Relaxed structures: F-43m BeS(110) on Fd-3m C(100)

3 cells of BeS(110) on 8 of C(100), with [001] along [011]; the film is strained by +3.5% and −2.5% in the plane and −0.7% along its normal. The learned potential PET-MAD placed the film on the substrate, for up to three pairs of terminations. DFT then relaxed up to 6 Å on each side of the interface, with the rest of the substrate held and the rest of the film rigid, and the same atoms of each slab alone.

The interface (33 Be, 128 C, 16 H and 33 S atoms), relaxed in r2SCAN+rVV10:
210
Lattice="5.0329 0 0 0 10.0658 0 0 0 46.08" pbc="T T F"
H 2.271 1.26 6.59
H 4.787 1.26 6.59
H 2.271 3.776 6.59
H 4.787 3.776 6.59
H 2.271 6.293 6.59
H 4.787 6.293 6.59
H 2.271 8.809 6.59
H 4.787 8.809 6.59
H 1.155 1.256 7.355
H 3.671 1.256 7.355
H 1.155 3.772 7.355
H 3.671 3.772 7.355
H 1.155 6.288 7.355
H 3.671 6.288 7.355
H 1.155 8.805 7.355
H 3.671 8.805 7.355
C 0.148 1.259 7.607
C 2.665 1.259 7.607
C 0.148 3.776 7.607
C 2.665 3.776 7.607
C 0.148 6.292 7.607
C 2.665 6.292 7.607
C 0.148 8.808 7.607
C 2.665 8.808 7.607
C 2.511 0.001 8.442
C 5.028 0.001 8.442
C 2.511 2.517 8.442
C 5.028 2.517 8.442
C 2.511 5.034 8.442
C 5.028 5.034 8.442
C 2.511 7.55 8.442
C 5.028 7.55 8.442
C 1.256 0 9.341
C 3.773 0 9.341
C 1.256 2.517 9.341
C 3.773 2.517 9.341
C 1.256 5.033 9.341
C 3.773 5.033 9.341
C 1.256 7.55 9.341
C 3.773 7.55 9.341
C 1.259 1.258 10.224
C 3.775 1.258 10.224
C 1.259 3.775 10.224
C 3.775 3.775 10.224
C 1.259 6.291 10.224
C 3.775 6.291 10.224
C 1.259 8.807 10.224
C 3.775 8.807 10.224
C 0 1.258 11.112
C 2.516 1.258 11.112
C 0 3.774 11.112
C 2.516 3.774 11.112
C 0 6.291 11.112
C 2.516 6.291 11.112
C 0 8.807 11.112
C 2.516 8.807 11.112
C 0 0 11.998
C 2.517 0 11.998
C 0 2.517 11.998
C 2.517 2.517 11.998
C 0 5.033 11.998
C 2.517 5.033 11.998
C 0 7.549 11.998
C 2.517 7.549 11.998
C 1.258 0 12.888
C 3.775 0 12.888
C 1.258 2.517 12.888
C 3.775 2.517 12.888
C 1.258 5.033 12.888
C 3.775 5.033 12.888
C 1.258 7.549 12.888
C 3.775 7.549 12.888
C 1.258 1.258 13.777
C 3.775 1.258 13.777
C 1.258 3.775 13.777
C 3.775 3.775 13.777
C 1.258 6.291 13.777
C 3.775 6.291 13.777
C 1.258 8.808 13.777
C 3.775 8.808 13.777
C 0 1.258 14.667
C 2.517 1.258 14.667
C 0 3.775 14.667
C 2.517 3.775 14.667
C 0 6.291 14.667
C 2.517 6.291 14.667
C 0 8.808 14.667
C 2.517 8.808 14.667
C 0 0 15.557
C 2.517 0 15.557
C 0 2.517 15.557
C 2.517 2.517 15.557
C 0 5.033 15.557
C 2.517 5.033 15.557
C 0 7.549 15.557
C 2.517 7.549 15.557
C 1.258 0 16.446
C 3.775 0 16.446
C 1.258 2.517 16.446
C 3.775 2.517 16.446
C 1.258 5.033 16.446
C 3.775 5.033 16.446
C 1.258 7.549 16.446
C 3.775 7.549 16.446
C 1.233 1.258 17.326
C 3.77 1.258 17.335
C 1.25 3.778 17.334
C 3.784 3.777 17.334
C 1.264 6.291 17.348
C 3.797 6.291 17.339
C 1.248 8.805 17.334
C 3.785 8.805 17.334
C 2.484 1.258 18.165
C 2.519 3.78 18.172
C 2.548 6.291 18.191
C 2.518 8.802 18.171
C 5.018 1.261 18.276
C 0 3.777 18.28
C 0.013 6.29 18.292
C 0 8.805 18.282
C 2.466 2.525 19.003
C 2.547 5.025 19.041
C 2.546 7.557 19.041
C 2.465 10.057 19.003
C 5.008 0.001 19.203
C 5.009 2.519 19.206
C 0.031 5.029 19.223
C 0.029 7.551 19.222
C 3.641 0.011 19.984
C 1.312 2.539 20.031
C 3.641 2.503 19.984
C 1.392 5.044 20.023
C 1.39 7.544 20.022
C 1.31 10.038 20.029
C 3.726 5.013 20.055
C 3.725 7.569 20.056
C 3.171 1.257 20.665
C 1.643 1.255 20.84
C 3.303 3.71 20.846
C 1.753 6.294 20.835
C 3.355 6.291 20.848
C 3.304 8.872 20.849
C 1.667 3.795 20.889
C 1.668 8.789 20.892
Be 0.537 1.257 22.277
Be 0.795 4.477 22.313
Be 0.795 8.105 22.315
S 4.181 3.138 22.464
S 4.301 6.291 22.455
S 4.181 9.444 22.467
S 1.645 1.258 24.08
Be 2.905 2.971 24.126
Be 2.973 6.291 24.094
Be 2.904 9.61 24.128
S 1.706 4.638 24.16
S 1.706 7.944 24.162
Be 0.425 1.258 25.806
S 4.194 2.929 25.803
Be 0.42 4.617 25.817
S 4.202 6.291 25.816
Be 0.419 7.964 25.818
S 4.194 9.653 25.804
S 1.676 1.258 27.515
Be 2.943 2.935 27.514
S 1.676 4.614 27.515
Be 2.943 6.29 27.514
S 1.676 7.969 27.515
Be 2.943 9.646 27.514
Be 0.426 1.257 29.223
S 4.192 2.936 29.223
Be 0.426 4.613 29.223
S 4.192 6.291 29.223
Be 0.426 7.968 29.223
S 4.192 9.646 29.223
S 1.676 1.258 30.932
Be 2.943 2.935 30.932
S 1.676 4.614 30.932
Be 2.943 6.29 30.932
S 1.676 7.969 30.932
Be 2.943 9.646 30.932
Be 0.426 1.257 32.64
S 4.192 2.936 32.64
Be 0.426 4.613 32.64
S 4.192 6.291 32.64
Be 0.426 7.968 32.64
S 4.192 9.646 32.64
S 1.676 1.258 34.349
Be 2.943 2.935 34.349
S 1.676 4.614 34.349
Be 2.943 6.29 34.349
S 1.676 7.969 34.349
Be 2.943 9.646 34.349
Be 0.421 1.256 36.028
Be 0.421 4.612 36.028
Be 0.421 7.967 36.028
S 4.185 2.934 36.056
S 4.185 6.29 36.056
S 4.185 9.645 36.056
S 1.679 1.256 37.747
S 1.679 4.612 37.747
S 1.679 7.967 37.747
Be 2.94 2.933 37.796
Be 2.94 6.288 37.796
Be 2.94 9.644 37.796
Be 0.079 1.254 39.024
Be 0.079 4.609 39.024
Be 0.079 7.965 39.024
S 4.136 2.931 39.522
S 4.136 6.287 39.522
S 4.136 9.642 39.522

The slab of Fd-3m C(100) alone (128 C and 16 H atoms), relaxed in r2SCAN+rVV10:
144
Lattice="5.0329 0 0 0 10.0658 0 0 0 28" pbc="T T F"
H 2.271 1.26 6.936
H 4.787 1.26 6.936
H 2.271 3.776 6.936
H 4.787 3.776 6.936
H 2.271 6.293 6.936
H 4.787 6.293 6.936
H 2.271 8.809 6.936
H 4.787 8.809 6.936
H 1.155 1.256 7.701
H 3.671 1.256 7.701
H 1.155 3.772 7.701
H 3.671 3.772 7.701
H 1.155 6.288 7.701
H 3.671 6.288 7.701
H 1.155 8.805 7.701
H 3.671 8.805 7.701
C 0.148 1.259 7.953
C 2.665 1.259 7.953
C 0.148 3.776 7.953
C 2.665 3.776 7.953
C 0.148 6.292 7.953
C 2.665 6.292 7.953
C 0.148 8.808 7.953
C 2.665 8.808 7.953
C 2.511 0.001 8.788
C 5.028 0.001 8.788
C 2.511 2.517 8.788
C 5.028 2.517 8.788
C 2.511 5.034 8.788
C 5.028 5.034 8.788
C 2.511 7.55 8.788
C 5.028 7.55 8.788
C 1.256 0 9.688
C 3.773 0 9.688
C 1.256 2.517 9.688
C 3.773 2.517 9.688
C 1.256 5.033 9.688
C 3.773 5.033 9.688
C 1.256 7.55 9.688
C 3.773 7.55 9.688
C 1.259 1.258 10.571
C 3.775 1.258 10.571
C 1.259 3.775 10.571
C 3.775 3.775 10.571
C 1.259 6.291 10.571
C 3.775 6.291 10.571
C 1.259 8.807 10.571
C 3.775 8.807 10.571
C 0 1.258 11.459
C 2.516 1.258 11.459
C 0 3.774 11.459
C 2.516 3.774 11.459
C 0 6.291 11.459
C 2.516 6.291 11.459
C 0 8.807 11.459
C 2.516 8.807 11.459
C 0 0 12.344
C 2.517 0 12.344
C 0 2.517 12.344
C 2.517 2.517 12.344
C 0 5.033 12.344
C 2.517 5.033 12.344
C 0 7.549 12.344
C 2.517 7.549 12.344
C 1.258 0 13.234
C 3.775 0 13.234
C 1.258 2.517 13.234
C 3.775 2.517 13.234
C 1.258 5.033 13.234
C 3.775 5.033 13.234
C 1.258 7.549 13.234
C 3.775 7.549 13.234
C 1.258 1.258 14.124
C 3.775 1.258 14.124
C 1.258 3.775 14.124
C 3.775 3.775 14.124
C 1.258 6.291 14.124
C 3.775 6.291 14.124
C 1.258 8.808 14.124
C 3.775 8.808 14.124
C 0 1.258 15.014
C 2.517 1.258 15.014
C 0 3.775 15.014
C 2.517 3.775 15.014
C 0 6.291 15.014
C 2.517 6.291 15.014
C 0 8.808 15.014
C 2.517 8.808 15.014
C 0 0 15.903
C 2.517 0 15.903
C 0 2.517 15.903
C 2.517 2.517 15.903
C 0 5.033 15.903
C 2.517 5.033 15.903
C 0 7.549 15.903
C 2.517 7.549 15.903
C 1.258 0 16.793
C 3.775 0 16.793
C 1.258 2.517 16.793
C 3.775 2.517 16.793
C 1.258 5.033 16.793
C 3.775 5.033 16.793
C 1.258 7.549 16.793
C 3.775 7.549 16.793
C 1.246 1.258 17.683
C 3.787 1.258 17.682
C 1.246 3.775 17.68
C 3.787 3.775 17.684
C 1.243 6.292 17.682
C 3.788 6.291 17.681
C 1.243 8.808 17.681
C 3.788 8.808 17.683
C 2.517 1.26 18.506
C 2.514 3.776 18.505
C 2.516 6.292 18.504
C 2.515 8.808 18.503
C 5.032 1.264 18.65
C 0.003 3.776 18.648
C 5.031 6.291 18.651
C 0 8.808 18.651
C 2.517 0 19.337
C 2.515 2.518 19.339
C 2.518 5.034 19.34
C 2.514 7.551 19.337
C 0.002 0.003 19.595
C 0.002 2.521 19.599
C 0.002 5.032 19.599
C 0 7.55 19.598
C 1.353 0.002 20.4
C 3.684 0.003 20.397
C 1.352 2.519 20.403
C 3.681 2.518 20.399
C 1.353 5.032 20.403
C 3.683 5.034 20.401
C 3.68 7.55 20.399
C 1.351 7.551 20.402
C 1.828 1.26 21.08
C 3.202 1.259 21.077
C 1.829 3.775 21.084
C 3.204 3.776 21.079
C 1.827 6.292 21.081
C 3.202 6.291 21.079
C 1.833 8.81 21.076
C 3.208 8.811 21.077

The strained slab of F-43m BeS(110) alone (33 Be and 33 S atoms), relaxed in r2SCAN+rVV10:
66
Lattice="5.0329 0 0 0 10.0658 0 0 0 30.24" pbc="T T F"
S 4.195 2.937 6.519
S 4.195 6.292 6.519
S 4.195 9.647 6.519
Be 0.147 1.259 6.994
Be 0.147 4.614 6.994
Be 0.147 7.97 6.994
Be 2.99 2.937 8.235
Be 2.99 6.292 8.235
Be 2.99 9.648 8.235
S 1.727 1.259 8.293
S 1.727 4.614 8.293
S 1.727 7.97 8.293
Be 0.469 1.26 10.016
S 4.229 2.937 9.994
Be 0.469 4.615 10.016
S 4.229 6.293 9.994
Be 0.469 7.97 10.016
S 4.229 9.648 9.994
S 1.723 1.261 11.704
Be 2.99 2.937 11.704
S 1.723 4.616 11.704
Be 2.99 6.293 11.704
S 1.723 7.971 11.704
Be 2.99 9.648 11.704
Be 0.474 1.26 13.412
S 4.24 2.938 13.412
Be 0.474 4.615 13.412
S 4.24 6.294 13.412
Be 0.474 7.97 13.412
S 4.24 9.649 13.412
S 1.723 1.261 15.121
Be 2.99 2.937 15.121
S 1.723 4.616 15.121
Be 2.99 6.293 15.121
S 1.723 7.971 15.121
Be 2.99 9.648 15.121
Be 0.474 1.26 16.829
S 4.24 2.938 16.829
Be 0.474 4.615 16.829
S 4.24 6.294 16.829
Be 0.474 7.97 16.829
S 4.24 9.649 16.829
S 1.723 1.261 18.538
Be 2.99 2.937 18.538
S 1.723 4.616 18.538
Be 2.99 6.293 18.538
S 1.723 7.971 18.538
Be 2.99 9.648 18.538
Be 0.469 1.259 20.217
S 4.233 2.937 20.245
Be 0.469 4.614 20.217
S 4.233 6.292 20.245
Be 0.469 7.969 20.217
S 4.233 9.647 20.245
S 1.727 1.259 21.936
S 1.727 4.614 21.936
S 1.727 7.969 21.936
Be 2.988 2.936 21.985
Be 2.988 6.291 21.985
Be 2.988 9.646 21.985
Be 0.127 1.256 23.213
Be 0.127 4.612 23.213
Be 0.127 7.967 23.213
S 4.184 2.934 23.711
S 4.184 6.289 23.711
S 4.184 9.644 23.711
